Relaxed structures from a DFT study of Sn on Ga's site at the threading edge (a-type) dislocation in GaN (P63mc)

They can include metastable forms and reference structures, such as a clean host or a free molecule. Learned potentials proposed many of the starting structures, and made any amorphous part.

The defect in the dipole's cell (Ga339N340Sn, charge +1), relaxed in r2SCAN:
680
Lattice="27.1054 0 -0.0001 1.511 27.6512 -0.0001 0 0 10.3674" pbc="T T T"
Ga 17.971 9.798 0.003
Ga 21.074 9.764 0.002
Ga 24.167 9.844 0.001
Ga 14.908 9.938 0.001
Ga 11.894 10.127 -0.001
Ga 19.515 12.529 0.007
Ga 22.58 12.553 0.004
Ga 16.492 12.684 0.005
Ga 25.591 12.756 -0.001
Ga 13.498 12.892 0.002
Ga 21.035 15.236 0.007
Ga 18.046 15.408 0.009
Ga 24.024 15.45 0.002
Ga 15.073 15.658 0.007
Ga 12.076 15.86 0.004
Ga 9.045 16.012 0.001
Ga 19.642 18.083 0.01
Ga 16.724 18.411 0.017
Ga 25.335 18.474 0.001
Ga 13.695 18.603 0.008
Ga 1.276 18.683 0
Ga 10.621 18.745 0.004
Ga 4.38 18.794 -0.001
Ga 7.506 18.814 0
Ga 18.839 21.11 0.018
Ga 15.564 21.288 0.001
Ga 12.334 21.447 0.001
Ga 9.117 21.541 0
Ga 21.032 23.706 0.007
Ga 17.521 23.899 0.01
Ga 14.139 24.078 0.003
Ga 10.807 24.227 0
Ga 19.345 26.495 0
Ga 15.938 26.662 0.003
Ga 12.552 26.838 0.001
N 2.094 7.36 1.949
N 5.212 7.795 1.947
N 6.78 7.805 1.949
N 17.975 9.807 1.948
N 21.077 9.772 1.946
N 14.904 9.949 1.948
N 24.171 9.853 1.944
N 11.877 10.143 1.944
N 27.211 10.052 1.94
N 3.034 10.376 1.92
N 8.942 10.417 1.921
N 5.988 10.649 1.896
N 19.523 12.546 1.942
N 22.572 12.572 1.938
N 16.5 12.695 1.946
N 25.58 12.772 1.938
N 13.508 12.913 1.947
N 1.433 13.068 1.934
N 10.532 13.134 1.938
N 4.436 13.293 1.926
N 7.525 13.313 1.927
N 21.03 15.267 1.928
N 18.041 15.409 1.942
N 24.019 15.466 1.935
N 26.969 15.783 1.939
N 12.086 15.878 1.945
N 2.883 15.99 1.936
N 9.056 16.03 1.94
N 5.968 16.068 1.937
N 19.56 18.066 1.936
N 22.473 18.068 1.895
N 25.354 18.499 1.94
N 1.283 18.696 1.94
N 4.381 18.801 1.943
N 7.508 18.82 1.945
N 10.62 18.756 1.947
N 23.553 21.252 1.882
N 26.6 21.35 1.944
N 2.686 21.486 1.948
N 19.522 1.529 1.962
N 16.193 1.584 1.964
N 22.86 1.574 1.963
N 12.819 1.742 1.964
N 26.256 1.729 1.961
N 2.564 1.91 1.964
N 9.423 1.923 1.966
N 5.997 2.086 1.971
N 17.882 4.274 1.958
N 21.165 4.261 1.958
N 24.475 4.333 1.958
N 14.586 4.367 1.96
N 0.734 4.495 1.96
N 11.243 4.532 1.962
N 4.17 4.706 1.969
N 7.819 4.724 1.97
N 19.524 7.004 1.953
N 22.734 7.026 1.952
N 16.322 7.069 1.954
N 25.957 7.141 1.952
N 13.12 7.209 1.954
N 9.892 7.41 1.951
N 15.082 15.681 1.951
N 16.689 18.435 1.958
N 13.68 18.62 1.95
N 18.556 21.154 1.951
N 15.466 21.307 1.953
N 12.307 21.448 1.954
N 9.112 21.537 1.953
N 5.9 21.551 1.951
N 21.043 23.633 1.985
N 17.513 23.881 1.975
N 24.581 23.929 1.962
N 14.134 24.063 1.964
N 27.965 24.087 1.957
N 4.203 24.225 1.957
N 10.808 24.21 1.961
N 7.509 24.268 1.959
N 19.352 26.457 1.971
N 22.718 26.461 1.969
N 15.941 26.633 1.967
N 26.152 26.647 1.961
N 2.448 26.816 1.961
N 12.555 26.813 1.964
N 5.834 26.968 1.964
N 9.181 26.967 1.965
Sn 22.047 20.026 2.416
Ga 17.85 0.676 2.591
Ga 21.194 0.678 2.59
Ga 14.471 0.827 2.592
Ga 24.594 0.834 2.59
Ga 0.894 1.004 2.591
Ga 11.084 1.004 2.593
Ga 4.312 1.172 2.588
Ga 7.681 1.172 2.589
Ga 16.216 3.436 2.591
Ga 19.52 3.38 2.59
Ga 22.833 3.423 2.589
Ga 12.88 3.586 2.591
Ga 26.191 3.568 2.589
Ga 2.487 3.752 2.593
Ga 9.499 3.768 2.594
Ga 5.997 3.966 2.594
Ga 17.907 6.118 2.592
Ga 21.135 6.103 2.591
Ga 14.684 6.212 2.591
Ga 24.376 6.174 2.589
Ga 0.532 6.331 2.588
Ga 11.448 6.374 2.589
Ga 3.821 6.53 2.589
Ga 8.174 6.551 2.591
Ga 19.518 8.84 2.595
Ga 16.398 8.908 2.596
Ga 22.651 8.861 2.594
Ga 25.759 8.976 2.594
Ga 13.32 9.052 2.595
Ga 1.702 9.184 2.593
Ga 10.29 9.243 2.594
Ga 4.611 9.551 2.586
Ga 7.377 9.568 2.586
Ga 17.973 11.634 2.599
Ga 21.057 11.595 2.597
Ga 24.134 11.68 2.594
Ga 14.939 11.789 2.596
Ga 27.154 11.891 2.59
Ga 11.942 11.993 2.592
Ga 3.008 12.195 2.588
Ga 8.971 12.237 2.589
Ga 5.987 12.404 2.588
Ga 19.502 14.351 2.602
Ga 22.577 14.379 2.596
Ga 16.486 14.521 2.599
Ga 25.586 14.597 2.59
Ga 13.517 14.759 2.595
Ga 1.439 14.896 2.589
Ga 10.525 14.965 2.592
Ga 4.446 15.096 2.59
Ga 7.505 15.116 2.591
Ga 21.022 17.036 2.6
Ga 18.023 17.209 2.606
Ga 24.027 17.271 2.594
Ga 15.114 17.524 2.601
Ga 26.942 17.615 2.589
Ga 12.107 17.714 2.595
Ga 2.863 17.81 2.59
Ga 5.952 17.888 2.59
Ga 9.049 17.853 2.592
Ga 19.681 19.833 2.627
Ga 16.92 20.266 2.602
Ga 25.13 20.315 2.592
Ga 1.136 20.519 2.585
Ga 13.836 20.451 2.593
Ga 4.314 20.628 2.587
Ga 7.504 20.648 2.589
Ga 10.684 20.586 2.59
Ga 19.147 22.92 2.608
Ga 22.943 23.008 2.59
Ga 15.752 23.126 2.592
Ga 26.337 23.169 2.583
Ga 2.572 23.315 2.585
Ga 12.428 23.28 2.59
Ga 5.868 23.384 2.587
Ga 9.144 23.371 2.589
Ga 21.032 25.555 2.589
Ga 17.597 25.723 2.594
Ga 24.488 25.76 2.59
Ga 14.203 25.899 2.593
Ga 27.896 25.92 2.588
Ga 4.173 26.065 2.588
Ga 7.508 26.112 2.589
Ga 10.836 26.053 2.59
N 26.18 3.585 4.55
N 17.912 6.123 4.545
N 21.129 6.11 4.544
N 14.709 6.212 4.543
N 24.35 6.179 4.542
N 0.449 6.322 4.537
N 11.533 6.361 4.54
N 3.562 6.488 4.518
N 8.438 6.508 4.519
N 19.515 8.838 4.539
N 16.401 8.901 4.539
N 22.644 8.859 4.537
N 13.339 9.037 4.537
N 25.742 8.966 4.533
N 1.662 9.165 4.528
N 10.332 9.22 4.531
N 4.539 9.537 4.497
N 7.453 9.553 4.498
N 17.966 11.625 4.537
N 21.055 11.589 4.536
N 24.14 11.67 4.532
N 14.935 11.776 4.538
N 27.157 11.879 4.53
N 11.94 11.974 4.536
N 3.003 12.191 4.519
N 8.977 12.232 4.522
N 5.988 12.369 4.508
N 19.495 14.342 4.532
N 22.586 14.365 4.526
N 16.487 14.519 4.538
N 25.589 14.595 4.528
N 13.513 14.742 4.54
N 1.442 14.888 4.528
N 10.52 14.955 4.533
N 4.451 15.081 4.524
N 7.498 15.101 4.526
N 21.032 17.008 4.513
N 18.074 17.234 4.534
N 23.983 17.289 4.52
N 15.143 17.513 4.546
N 26.917 17.61 4.531
N 12.117 17.705 4.541
N 2.854 17.804 4.533
N 9.047 17.845 4.537
N 5.947 17.883 4.534
N 24.928 20.306 4.541
N 28.179 20.519 4.542
N 4.294 20.632 4.542
N 10.701 20.587 4.547
N 7.502 20.652 4.544
N 2.558 23.329 4.549
N 5.864 23.399 4.549
N 17.847 0.694 4.558
N 21.197 0.697 4.557
N 14.472 0.848 4.556
N 24.589 0.855 4.553
N 0.89 1.03 4.554
N 11.086 1.025 4.557
N 4.315 1.203 4.559
N 7.677 1.202 4.56
N 19.52 3.394 4.551
N 22.83 3.441 4.55
N 16.218 3.45 4.552
N 12.889 3.599 4.552
N 2.473 3.765 4.557
N 9.513 3.777 4.559
N 5.997 4.025 4.571
N 20.214 19.845 4.586
N 21.782 19.872 4.593
N 17.126 20.245 4.557
N 13.901 20.447 4.553
N 19.206 22.931 4.576
N 22.868 22.959 4.559
N 15.782 23.125 4.562
N 26.303 23.172 4.55
N 12.439 23.29 4.555
N 9.145 23.384 4.551
N 21.033 25.576 4.565
N 17.605 25.738 4.562
N 24.473 25.762 4.556
N 14.208 25.916 4.558
N 27.887 25.941 4.553
N 4.173 26.09 4.554
N 7.507 26.132 4.553
N 10.834 26.075 4.556
Ga 4.885 7.713 5.082
Ga 7.111 7.728 5.084
Ga 16.188 1.612 5.182
Ga 19.521 1.554 5.182
Ga 22.863 1.605 5.181
Ga 12.819 1.768 5.183
Ga 26.254 1.757 5.181
Ga 2.56 1.936 5.181
Ga 9.427 1.945 5.182
Ga 5.997 2.121 5.178
Ga 17.881 4.29 5.18
Ga 21.163 4.278 5.18
Ga 14.591 4.382 5.179
Ga 24.468 4.352 5.178
Ga 0.715 4.509 5.175
Ga 11.262 4.543 5.176
Ga 4.125 4.734 5.181
Ga 7.867 4.751 5.182
Ga 19.522 7.008 5.182
Ga 22.721 7.031 5.18
Ga 16.332 7.07 5.181
Ga 25.913 7.143 5.177
Ga 13.165 7.206 5.178
Ga 1.948 7.351 5.176
Ga 10.042 7.398 5.177
Ga 17.971 9.798 5.187
Ga 21.074 9.765 5.186
Ga 24.166 9.844 5.185
Ga 14.908 9.937 5.185
Ga 27.196 10.041 5.182
Ga 11.893 10.127 5.183
Ga 3.013 10.373 5.175
Ga 8.968 10.413 5.176
Ga 5.99 10.572 5.163
Ga 19.516 12.53 5.192
Ga 22.58 12.555 5.189
Ga 16.491 12.682 5.19
Ga 25.59 12.759 5.183
Ga 13.497 12.891 5.186
Ga 1.445 13.055 5.18
Ga 10.524 13.121 5.183
Ga 4.452 13.264 5.179
Ga 7.513 13.284 5.18
Ga 21.035 15.238 5.196
Ga 18.043 15.404 5.199
Ga 24.019 15.456 5.186
Ga 15.072 15.657 5.192
Ga 26.981 15.764 5.183
Ga 12.076 15.86 5.188
Ga 2.896 15.971 5.182
Ga 9.044 16.012 5.185
Ga 5.968 16.053 5.182
Ga 19.631 18.059 5.225
Ga 22.413 18.093 5.207
Ga 16.72 18.408 5.205
Ga 25.33 18.474 5.187
Ga 13.693 18.602 5.193
Ga 1.272 18.682 5.184
Ga 10.62 18.745 5.188
Ga 4.378 18.794 5.183
Ga 7.505 18.814 5.184
Ga 18.815 21.126 5.223
Ga 23.232 21.155 5.206
Ga 15.56 21.289 5.195
Ga 26.512 21.34 5.18
Ga 12.333 21.447 5.187
Ga 2.66 21.49 5.181
Ga 9.116 21.541 5.184
Ga 5.894 21.557 5.182
Ga 21.028 23.706 5.193
Ga 17.518 23.903 5.196
Ga 24.564 23.929 5.187
Ga 14.138 24.078 5.188
Ga 27.959 24.106 5.182
Ga 4.202 24.244 5.181
Ga 10.807 24.227 5.184
Ga 7.508 24.284 5.182
Ga 19.344 26.495 5.185
Ga 22.723 26.499 5.182
Ga 15.938 26.663 5.187
Ga 26.15 26.674 5.184
Ga 2.449 26.846 5.182
Ga 12.552 26.838 5.185
Ga 5.838 26.994 5.18
Ga 9.177 26.992 5.182
N 19.522 1.529 7.146
N 16.193 1.584 7.148
N 22.86 1.573 7.146
N 12.819 1.742 7.147
N 26.254 1.726 7.145
N 2.563 1.909 7.148
N 9.423 1.922 7.15
N 17.882 4.274 7.142
N 21.165 4.261 7.141
N 24.474 4.333 7.142
N 14.586 4.367 7.144
N 0.733 4.494 7.144
N 11.243 4.532 7.146
N 19.524 7.005 7.137
N 22.734 7.027 7.136
N 16.322 7.07 7.138
N 25.956 7.142 7.135
N 13.12 7.209 7.138
N 2.094 7.36 7.132
N 9.892 7.41 7.135
N 5.212 7.795 7.131
N 6.78 7.805 7.132
N 17.976 9.81 7.132
N 21.077 9.774 7.13
N 24.17 9.855 7.128
N 14.905 9.951 7.132
N 11.877 10.143 7.128
N 27.211 10.052 7.124
N 3.035 10.376 7.104
N 8.943 10.417 7.105
N 5.988 10.649 7.08
N 19.524 12.554 7.126
N 22.572 12.576 7.123
N 16.502 12.7 7.13
N 25.58 12.773 7.122
N 13.508 12.914 7.13
N 1.434 13.067 7.118
N 10.532 13.135 7.121
N 4.437 13.293 7.11
N 7.526 13.313 7.111
N 21.035 15.284 7.114
N 18.045 15.424 7.13
N 24.02 15.467 7.116
N 15.083 15.682 7.135
N 26.971 15.782 7.123
N 12.087 15.878 7.129
N 2.884 15.99 7.12
N 9.057 16.031 7.123
N 5.968 16.068 7.121
N 19.57 18.105 7.127
N 22.484 18.123 7.114
N 16.692 18.436 7.14
N 25.364 18.495 7.119
N 13.683 18.619 7.135
N 1.284 18.695 7.124
N 4.382 18.801 7.126
N 7.509 18.82 7.128
N 10.622 18.756 7.131
N 18.592 21.146 7.144
N 23.463 21.174 7.127
N 15.492 21.297 7.144
N 26.584 21.344 7.127
N 12.315 21.446 7.139
N 2.681 21.484 7.132
N 9.114 21.536 7.137
N 5.9 21.551 7.134
N 24.564 23.904 7.147
N 14.138 24.059 7.148
N 27.96 24.083 7.141
N 4.201 24.223 7.141
N 10.809 24.209 7.145
N 7.509 24.268 7.143
N 26.146 26.639 7.146
N 2.447 26.814 7.145
N 12.556 26.812 7.148
N 5.834 26.967 7.147
N 9.182 26.966 7.149
N 5.997 2.086 7.155
N 4.17 4.706 7.152
N 7.819 4.724 7.154
N 21.033 23.638 7.167
N 17.516 23.881 7.16
N 19.352 26.458 7.155
N 22.716 26.46 7.153
N 15.942 26.633 7.151
Ga 19.914 19.927 7.718
Ga 22.142 19.949 7.692
Ga 17.85 0.675 7.774
Ga 21.195 0.676 7.773
Ga 14.471 0.826 7.776
Ga 24.591 0.829 7.773
Ga 0.893 1.002 7.774
Ga 11.084 1.003 7.776
Ga 4.311 1.171 7.772
Ga 7.682 1.172 7.773
Ga 16.216 3.436 7.774
Ga 19.521 3.38 7.774
Ga 22.833 3.423 7.773
Ga 12.88 3.586 7.774
Ga 26.19 3.566 7.773
Ga 2.487 3.751 7.777
Ga 9.499 3.767 7.778
Ga 5.997 3.966 7.778
Ga 17.907 6.119 7.775
Ga 21.136 6.104 7.775
Ga 14.684 6.213 7.774
Ga 24.376 6.174 7.773
Ga 0.532 6.331 7.771
Ga 11.448 6.374 7.773
Ga 3.821 6.53 7.772
Ga 8.175 6.551 7.774
Ga 19.518 8.841 7.779
Ga 16.399 8.91 7.779
Ga 22.651 8.862 7.778
Ga 25.759 8.976 7.777
Ga 13.321 9.053 7.779
Ga 1.702 9.184 7.777
Ga 10.29 9.243 7.778
Ga 4.611 9.551 7.769
Ga 7.378 9.568 7.769
Ga 17.975 11.639 7.782
Ga 21.057 11.598 7.78
Ga 24.133 11.682 7.778
Ga 14.941 11.792 7.78
Ga 27.154 11.891 7.773
Ga 11.943 11.993 7.776
Ga 3.008 12.195 7.772
Ga 8.971 12.237 7.773
Ga 5.987 12.404 7.771
Ga 19.507 14.364 7.784
Ga 22.576 14.386 7.779
Ga 16.492 14.529 7.783
Ga 25.586 14.599 7.773
Ga 13.519 14.76 7.779
Ga 1.44 14.895 7.772
Ga 10.526 14.965 7.776
Ga 4.447 15.096 7.774
Ga 7.506 15.117 7.775
Ga 21.032 17.072 7.772
Ga 18.046 17.237 7.791
Ga 24.023 17.279 7.768
Ga 15.122 17.525 7.784
Ga 26.943 17.615 7.773
Ga 12.11 17.714 7.778
Ga 2.864 17.811 7.773
Ga 5.953 17.888 7.774
Ga 9.05 17.853 7.776
Ga 16.974 20.257 7.789
Ga 25.097 20.309 7.76
Ga 13.852 20.45 7.776
Ga 1.126 20.518 7.766
Ga 4.311 20.627 7.77
Ga 7.504 20.648 7.772
Ga 10.689 20.586 7.774
Ga 19.157 22.917 7.791
Ga 22.909 22.954 7.765
Ga 15.758 23.12 7.776
Ga 26.327 23.162 7.765
Ga 2.569 23.313 7.769
Ga 12.431 23.278 7.774
Ga 5.868 23.384 7.771
Ga 9.144 23.371 7.773
Ga 21.033 25.552 7.773
Ga 17.598 25.721 7.778
Ga 24.479 25.741 7.77
Ga 14.204 25.896 7.776
Ga 27.893 25.916 7.772
Ga 4.172 26.064 7.772
Ga 7.508 26.111 7.772
Ga 10.837 26.052 7.774
N 17.847 0.695 9.742
N 21.197 0.698 9.74
N 14.472 0.847 9.74
N 24.589 0.857 9.736
N 0.891 1.03 9.738
N 11.086 1.025 9.741
N 4.315 1.204 9.743
N 7.677 1.202 9.744
N 19.52 3.394 9.735
N 22.83 3.441 9.734
N 16.218 3.45 9.735
N 12.889 3.599 9.736
N 26.18 3.586 9.733
N 2.473 3.765 9.741
N 9.513 3.777 9.742
N 17.912 6.123 9.728
N 21.129 6.11 9.728
N 14.709 6.212 9.727
N 24.35 6.179 9.725
N 0.45 6.322 9.721
N 11.533 6.361 9.723
N 3.562 6.488 9.701
N 8.438 6.508 9.703
N 19.515 8.838 9.723
N 16.401 8.9 9.723
N 22.644 8.858 9.721
N 13.339 9.037 9.72
N 25.742 8.966 9.717
N 1.663 9.165 9.712
N 10.332 9.22 9.714
N 4.539 9.537 9.681
N 7.453 9.553 9.682
N 17.965 11.624 9.72
N 21.055 11.589 9.719
N 24.141 11.669 9.715
N 14.935 11.777 9.721
N 27.159 11.878 9.714
N 11.941 11.974 9.72
N 3.003 12.191 9.703
N 8.978 12.232 9.705
N 5.989 12.369 9.692
N 19.495 14.339 9.715
N 22.588 14.364 9.711
N 16.489 14.52 9.721
N 25.593 14.591 9.712
N 13.514 14.743 9.724
N 1.444 14.887 9.712
N 10.521 14.955 9.717
N 4.452 15.081 9.708
N 7.499 15.101 9.71
N 21.027 17 9.688
N 18.079 17.239 9.722
N 24.003 17.277 9.698
N 15.145 17.514 9.73
N 26.923 17.61 9.717
N 12.118 17.705 9.725
N 2.857 17.804 9.717
N 9.048 17.845 9.72
N 5.949 17.883 9.718
N 17.132 20.246 9.746
N 24.956 20.302 9.715
N 13.902 20.447 9.735
N 28.185 20.52 9.725
N 4.296 20.632 9.725
N 10.702 20.587 9.73
N 7.503 20.652 9.727
N 22.872 22.979 9.734
N 15.784 23.127 9.746
N 26.304 23.172 9.735
N 2.559 23.33 9.732
N 12.44 23.29 9.739
N 5.865 23.399 9.732
N 9.146 23.384 9.734
N 17.605 25.737 9.746
N 24.475 25.767 9.737
N 14.209 25.916 9.741
N 27.888 25.942 9.736
N 4.173 26.091 9.737
N 7.507 26.132 9.737
N 10.835 26.075 9.74
N 5.997 4.025 9.754
N 20.252 19.854 9.772
N 21.826 19.868 9.782
N 19.21 22.931 9.764
N 21.034 25.577 9.75
Ga 4.885 7.713 10.266
Ga 7.111 7.728 10.267
Ga 5.99 10.572 10.347
Ga 22.423 18.076 10.335
Ga 23.272 21.171 10.299
Ga 16.188 1.612 10.366
Ga 19.521 1.554 10.365
Ga 22.863 1.605 10.364
Ga 12.819 1.768 10.366
Ga 26.254 1.758 10.364
Ga 2.56 1.936 10.364
Ga 9.427 1.945 10.365
Ga 5.998 2.121 10.362
Ga 17.881 4.29 10.364
Ga 21.163 4.278 10.363
Ga 14.591 4.382 10.362
Ga 24.468 4.352 10.361
Ga 0.715 4.509 10.358
Ga 11.262 4.543 10.359
Ga 4.125 4.734 10.365
Ga 7.867 4.751 10.366
Ga 19.522 7.008 10.365
Ga 22.721 7.031 10.364
Ga 16.332 7.07 10.364
Ga 25.913 7.142 10.361
Ga 13.165 7.206 10.361
Ga 1.948 7.35 10.36
Ga 10.042 7.398 10.361
Ga 27.196 10.04 10.365
Ga 3.014 10.373 10.359
Ga 8.968 10.413 10.36
Ga 1.445 13.054 10.363
Ga 10.525 13.121 10.366
Ga 4.452 13.263 10.362
Ga 7.513 13.284 10.363
Ga 26.983 15.763 10.365
Ga 2.897 15.971 10.366
Ga 5.969 16.053 10.366
Ga 26.522 21.34 10.36
Ga 2.664 21.49 10.363
Ga 5.895 21.557 10.365
Ga 24.566 23.937 10.364
Ga 27.96 24.108 10.364
Ga 4.203 24.245 10.364
Ga 7.508 24.285 10.365
Ga 22.723 26.5 10.365
Ga 26.151 26.676 10.365
Ga 2.45 26.846 10.365
Ga 5.839 26.994 10.364
Ga 9.177 26.992 10.365
